Relaxed point defects in Sr7SnN6 (Pbcn)

Each is one defect in a periodic cell, named by the atoms that it adds and removes. Nearby atoms may have rearranged, and its site needn't be the most stable one. Unless it was free, the lattice is the bulk crystal's, which may come from another functional.

Sn in place of one Sr atom (N48Sn9Sr55, charge +1, atomic moments summing to 0.7 μB), loosely relaxed in r2SCAN:
112
Lattice="0 -13.2858 0 11.7575 -6.6429 0 0 0 14.0957" pbc="T T T"
N 9.79 -13.917 0.041
N 7.834 -17.239 0.069
N 7.837 -10.581 0.093
N 9.818 -7.267 0.107
Sr 5.474 -11.485 0.325
Sr 5.465 -4.843 0.259
Sr 0.442 -1.492 0.251
Sr 0.392 -8.188 0.362
Sr 3.459 -14.006 1.608
Sr 2.449 -10.652 1.615
Sr 3.423 -7.34 1.635
Sr 2.44 -4.027 1.592
Sr 8.988 -15.588 1.762
Sr 8.628 -12.266 1.817
Sr 9.001 -8.945 1.81
Sr 8.623 -5.627 1.786
N 11.087 -17.389 1.98
N 6.568 -14.122 2.009
N 6.581 -7.466 2.031
N 11.022 -10.902 2.102
N 1.582 -1.731 2.841
N 4.325 -11.625 2.851
N 1.578 -8.328 2.94
N 4.287 -4.982 2.865
Sr 0.001 -12.974 3.4
Sr 5.85 -16.219 3.514
Sn 11.752 -16.201 3.539
Sn 5.87 -12.885 3.539
Sr 5.871 -9.588 3.548
Sn 11.752 -9.577 3.529
Sn 5.857 -6.213 3.536
Sr -0.001 -6.284 3.701
N 10.177 -8.303 4.14
N 7.434 -11.652 4.203
N 7.425 -4.973 4.2
N 10.206 -15.003 4.26
N 0.731 -10.96 4.97
N 5.104 -14.097 5.081
N 5.168 -7.408 5.101
Sr 3.173 -12.146 5.181
N 0.664 -4.028 5.181
Sr 2.71 -2.196 5.239
Sr 2.796 -8.86 5.267
Sr 3.11 -5.543 5.274
Sr 9.287 -17.261 5.368
Sr 9.315 -10.675 5.398
Sr 8.332 -7.32 5.378
Sr 8.343 -13.977 5.453
Sr 11.27 -8.317 6.698
Sr 6.26 -4.838 6.748
N 1.667 -13.648 6.796
Sr 6.353 -11.476 6.766
Sr 11.303 -14.897 6.916
Sn 0.35 -11.925 6.902
N 4.035 -10.542 6.911
N 1.883 -7.27 6.95
N 10.091 -5.999 7.022
N 3.916 -3.875 6.985
N 7.866 -16.016 7.141
N 9.795 -12.67 7.118
N 7.906 -9.273 7.105
Sr 5.508 -15.073 7.36
Sr 5.519 -8.411 7.362
Sr 0.377 -5.142 7.404
Sr 3.336 -12.559 8.575
Sr 2.433 -9.374 8.611
Sr 3.382 -6.028 8.676
Sr 2.423 -2.699 8.698
Sr 9.158 -17.609 8.824
Sr 8.62 -14.298 8.912
Sr 9.013 -10.993 8.859
Sr 8.663 -7.678 8.893
N 11.107 -9.199 8.996
N 6.652 -5.882 8.977
N 6.58 -12.436 9.061
N 10.907 -15.6 9.335
N 4.253 -14.882 9.836
N 4.295 -8.304 9.881
N 1.584 -4.97 9.933
N 1.668 -11.578 10.039
Sr 0.065 -0.348 10.442
Sn 5.889 -7.077 10.537
Sr 5.886 -3.713 10.508
Sn 5.838 -13.689 10.559
Sn 0.029 -10.367 10.61
Sr 5.843 -10.364 10.602
Sn 0.004 -3.729 10.592
Sr 0.023 -7.005 10.789
N 10.231 -18.334 11.162
N 7.382 -14.966 11.21
N 7.456 -8.329 11.19
N 10.186 -11.588 11.265
N 5.208 -5.823 12.06
N 0.737 -2.451 12.063
N 5.213 -12.511 12.165
Sr 3.116 -14.308 12.281
N 0.656 -9.272 12.271
Sr 3.145 -7.692 12.311
Sr 2.746 -4.364 12.293
Sr 9.31 -15.905 12.41
Sr 2.767 -11.001 12.351
Sr 8.351 -5.949 12.445
Sr 8.283 -12.566 12.469
Sr 9.323 -9.258 12.471
Sr 11.35 -18.352 13.766
Sr 6.3 -15.058 13.768
Sr 6.331 -8.422 13.816
Sr 11.296 -11.775 13.858
N 3.983 -9.325 14.031
N 1.917 -6.046 13.991
N 3.95 -2.715 13.988
N 1.941 -12.671 14.067
